Relaxed point defects in HoPtSb (F-43m)

Each is one defect in a periodic cell, named by the atoms that it adds and removes. Nearby atoms may have rearranged, and its site needn't be the most stable one. Unless it was free, the lattice is the bulk crystal's, which may come from another functional.

One Pt vacancy (Ho20Pt19Sb20), relaxed in r2SCAN:
59
Lattice="-3.274 6.548 9.822 9.822 6.548 3.274 3.274 6.548 -9.822" pbc="T T T"
Ho 3.346 6.619 -9.75
Sb 3.239 6.512 -6.558
Sb 6.539 9.813 -6.558
Pt 11.443 11.442 -4.967
Ho 3.256 6.524 -3.299
Sb 3.247 9.801 -3.314
Ho 6.525 9.801 -3.299
Sb 9.801 9.795 -3.305
Ho 9.802 13.071 -3.298
Pt 1.648 4.883 -1.654
Pt 4.886 8.164 -1.668
Pt 1.583 11.442 -1.653
Pt 8.163 11.436 -1.66
Pt 11.444 14.742 -1.666
Sb 3.25 6.509 -0.022
Ho 6.525 6.522 -0.03
Ho 3.252 9.799 -0.027
Sb 6.525 9.796 -0.015
Ho 9.801 9.801 -0.021
Sb 3.265 13.06 -0.036
Ho 6.525 13.072 -0.022
Sb 9.808 13.077 -0.022
Ho 9.794 16.351 -0.022
Ho 3.158 3.158 0.071
Pt 4.882 4.883 1.582
Pt 8.169 8.131 1.621
Pt 1.615 8.163 1.614
Pt 4.884 11.442 1.647
Pt 8.155 14.709 1.617
Ho 0.073 3.158 3.157
Sb 6.543 6.524 3.245
Sb 3.251 9.816 3.249
Sb 9.787 9.813 3.238
Ho 3.158 13.167 3.156
Ho 6.525 16.349 3.247
Sb -0.02 6.508 3.25
Ho 3.256 6.526 3.251
Ho -0.022 9.799 3.254
Ho 6.528 9.801 3.255
Sb 6.509 13.072 3.256
Ho 9.797 13.074 3.251
Sb 9.801 16.365 3.253
Pt 1.582 4.883 4.882
Pt 4.897 8.16 4.885
Pt 1.647 11.442 4.881
Pt 8.17 11.432 4.92
Pt 4.884 14.678 4.881
Ho -0.025 6.523 6.526
Sb 3.244 6.529 6.524
Sb -0.017 9.801 6.542
Ho 3.259 9.803 6.523
Sb 6.548 9.796 6.526
Sb 3.253 13.077 6.503
Ho 6.528 13.07 6.532
Pt 1.608 8.194 8.167
Pt 4.889 11.436 8.162
Pt 8.166 14.712 8.17
Sb 3.23 9.796 9.798
Sb 6.525 13.077 9.821
